Relaxed structures: P42/mnm RuO2(100) on Fm-3m TiN(100)

2 cells of RuO2(100) on 3 of TiN(100), with [001] along [011]; the film is strained by +0.5% and −3.8% in the plane and +1.5% along its normal. The learned potential PET-MAD placed the film on the substrate, for up to three pairs of terminations. DFT then relaxed up to 6 Å on each side of the interface, with the rest of the substrate held and the rest of the film rigid, and the same atoms of each slab alone.

The interface (18 N, 24 O, 12 Ru and 18 Ti atoms), relaxed in r2SCAN+rVV10:
72
Lattice="2.9929 0 0 0 8.9787 0 0 0 40.32" pbc="T T F"
N 0.001 0 7.111
N 0.001 2.993 7.111
N 0.001 5.985 7.111
Ti 1.496 1.494 7.293
Ti 1.496 4.487 7.293
Ti 1.496 7.48 7.293
N 1.496 1.495 9.274
Ti 2.991 2.991 9.294
N 1.496 4.488 9.274
Ti 2.991 5.984 9.294
N 1.496 7.481 9.274
Ti 2.991 8.977 9.294
Ti 1.494 1.496 11.374
N 2.992 2.992 11.404
Ti 1.494 4.489 11.374
N 2.992 5.984 11.404
Ti 1.494 7.482 11.374
N 2.992 8.977 11.404
N 1.494 1.494 13.487
Ti 2.991 3.003 13.504
N 1.494 4.485 13.468
Ti 2.991 5.985 13.525
N 1.494 7.491 13.482
Ti 2.991 8.973 13.498
Ti 1.494 1.478 15.623
N 2.99 2.988 15.635
Ti 1.494 4.434 15.564
N 2.991 5.995 15.621
Ti 1.494 7.562 15.584
N 2.99 0.008 15.654
Ti 2.99 5.98 17.564
N 1.494 1.499 17.729
N 1.494 4.535 17.656
N 1.494 7.451 17.737
Ti 2.99 3.035 17.841
Ti 2.99 0.011 18.006
O 2.99 3.252 19.666
O 2.989 8.775 19.791
Ru 1.493 7.665 20.782
Ru 1.493 2.886 20.964
O 2.989 6.617 21.529
O 2.989 2.113 21.891
O 1.493 4.39 22.063
O 1.493 8.831 22.239
Ru 2.989 5.269 22.994
Ru 2.989 0.681 23.177
O 1.493 6.135 23.94
O 1.493 1.573 24.084
O 2.989 3.882 24.385
O 2.989 8.298 24.486
Ru 1.492 3.019 25.352
Ru 1.492 7.447 25.386
O 2.989 2.145 26.326
O 2.989 6.635 26.326
O 1.491 4.394 26.67
O 1.491 8.883 26.67
Ru 2.987 0.717 27.635
Ru 2.987 5.206 27.635
O 1.492 1.57 28.561
O 1.492 6.059 28.561
O 2.989 3.816 28.988
O 2.989 8.305 28.988
Ru 1.492 2.949 29.915
Ru 1.492 7.438 29.915
O 2.989 2.082 30.849
O 2.989 6.571 30.849
O 1.492 4.293 31.318
O 1.492 8.782 31.318
Ru 2.988 0.78 32.196
Ru 2.988 5.27 32.196
O 1.489 1.31 33.205
O 1.489 5.8 33.205

The strained slab of P42/mnm RuO2(100) alone (24 O and 12 Ru atoms), relaxed in r2SCAN+rVV10:
36
Lattice="2.9929 0 0 0 8.9787 0 0 0 26.88" pbc="T T F"
O 2.987 3.565 6.732
O 2.987 8.054 6.732
Ru 1.491 3.063 7.748
Ru 1.491 7.552 7.748
O 2.987 2.07 8.615
O 2.987 6.559 8.615
O 1.491 4.348 9.113
O 1.491 8.838 9.113
Ru 2.987 0.75 10.031
Ru 2.987 5.24 10.031
O 1.491 1.642 10.941
O 1.491 6.131 10.941
O 2.987 3.885 11.392
O 2.987 8.374 11.392
Ru 1.491 3.02 12.314
Ru 1.491 7.51 12.314
O 2.987 2.175 13.266
O 2.987 6.664 13.266
O 1.49 4.423 13.61
O 1.49 8.913 13.61
Ru 2.986 0.747 14.575
Ru 2.986 5.236 14.575
O 1.49 1.599 15.501
O 1.49 6.089 15.501
O 2.988 3.845 15.928
O 2.988 8.335 15.928
Ru 1.491 2.978 16.855
Ru 1.491 7.467 16.855
O 2.987 2.111 17.789
O 2.987 6.601 17.789
O 1.49 4.323 18.258
O 1.49 8.812 18.258
Ru 2.987 0.81 19.136
Ru 2.987 5.299 19.136
O 1.487 1.34 20.145
O 1.487 5.829 20.145
